Relaxed crystal structures

Ho3Co11B4 (P6/mmm), relaxed in r2SCAN:
{"group": "P6/mmm", "cell": {"a": 5.005, "c": 9.686}, "sites": [["Ho", "1a", 0, 0, 0], ["Ho", "2e", 0, 0, 0.3444], ["Co", "2c", "1/3", "2/3", 0], ["Co", "3g", 0.5, 0, 0.5], ["Co", "6i", 0.5, 0, 0.199], ["B", "4h", "1/3", "2/3", 0.3519]]}

Ho3Fe11B4 (P6/mmm), relaxed in r2SCAN:
{"group": "P6/mmm", "cell": {"a": 5.118, "c": 9.988}, "sites": [["Ho", "1a", 0, 0, 0], ["Ho", "2e", 0, 0, 0.3418], ["Fe", "2c", "1/3", "2/3", 0], ["Fe", "3g", 0.5, 0, 0.5], ["Fe", "6i", 0.5, 0, 0.2011], ["B", "4h", "1/3", "2/3", 0.3501]]}

Ho3Mn3Fe8B4 (P6/mmm), relaxed in r2SCAN:
{"group": "P6/mmm", "cell": {"a": 5.127, "c": 10.117}, "sites": [["Ho", "1a", 0, 0, 0], ["Ho", "2e", 0, 0, 0.3439], ["Fe", "2c", "1/3", "2/3", 0], ["Mn", "3g", 0.5, 0, 0.5], ["Fe", "6i", 0.5, 0, 0.1985], ["B", "4h", "1/3", "2/3", 0.3467]]}

HoMn2FeB2 (P6/mmm), relaxed in r2SCAN:
{"group": "P6/mmm", "cell": {"a": 5.166, "c": 9.294}, "sites": [["Ho", "1a", 0, 0, 0], ["Ho", "2e", 0, 0, 0.3319], ["B", "2c", "1/3", "2/3", 0], ["Fe", "3g", 0.5, 0, 0.5], ["Mn", "6i", 0.5, 0, 0.1668], ["B", "4h", "1/3", "2/3", 0.3343]]}

Ho3Mn9Co2B4 (P6/mmm), relaxed in r2SCAN:
{"group": "P6/mmm", "cell": {"a": 5.257, "c": 10.034}, "sites": [["Ho", "1a", 0, 0, 0], ["Ho", "2e", 0, 0, 0.344], ["Co", "2c", "1/3", "2/3", 0], ["Mn", "3g", 0.5, 0, 0.5], ["Mn", "6i", 0.5, 0, 0.1939], ["B", "4h", "1/3", "2/3", 0.3483]]}

Th3Mn3Fe8B4 (P6/mmm), relaxed in r2SCAN:
{"group": "P6/mmm", "cell": {"a": 5.173, "c": 10.372}, "sites": [["Th", "1a", 0, 0, 0], ["Th", "2e", 0, 0, 0.3421], ["Fe", "2c", "1/3", "2/3", 0], ["Mn", "3g", 0.5, 0, 0.5], ["Fe", "6i", 0.5, 0, 0.1958], ["B", "4h", "1/3", "2/3", 0.3464]]}

Th3Mn9Fe2B4 (P6/mmm), relaxed in r2SCAN:
{"group": "P6/mmm", "cell": {"a": 5.285, "c": 10.432}, "sites": [["Th", "1a", 0, 0, 0], ["Th", "2e", 0, 0, 0.3424], ["Fe", "2c", "1/3", "2/3", 0], ["Mn", "3g", 0.5, 0, 0.5], ["Mn", "6i", 0.5, 0, 0.1978], ["B", "4h", "1/3", "2/3", 0.3479]]}

Nd3Mn3Fe8B4 (P6/mmm), relaxed in r2SCAN:
{"group": "P6/mmm", "cell": {"a": 5.227, "c": 10.186}, "sites": [["Nd", "1a", 0, 0, 0], ["Nd", "2e", 0, 0, 0.3434], ["Fe", "2c", "1/3", "2/3", 0], ["Mn", "3g", 0.5, 0, 0.5], ["Fe", "6i", 0.5, 0, 0.199], ["B", "4h", "1/3", "2/3", 0.3468]]}

Ho3Mn6Fe7B2 (P6/mmm), relaxed in r2SCAN:
{"group": "P6/mmm", "cell": {"a": 5.262, "c": 10.895}, "sites": [["Ho", "1a", 0, 0, 0], ["Ho", "2e", 0, 0, 0.326], ["B", "2c", "1/3", "2/3", 0], ["Fe", "3g", 0.5, 0, 0.5], ["Mn", "6i", 0.5, 0, 0.1406], ["Fe", "4h", "1/3", "2/3", 0.3259]]}
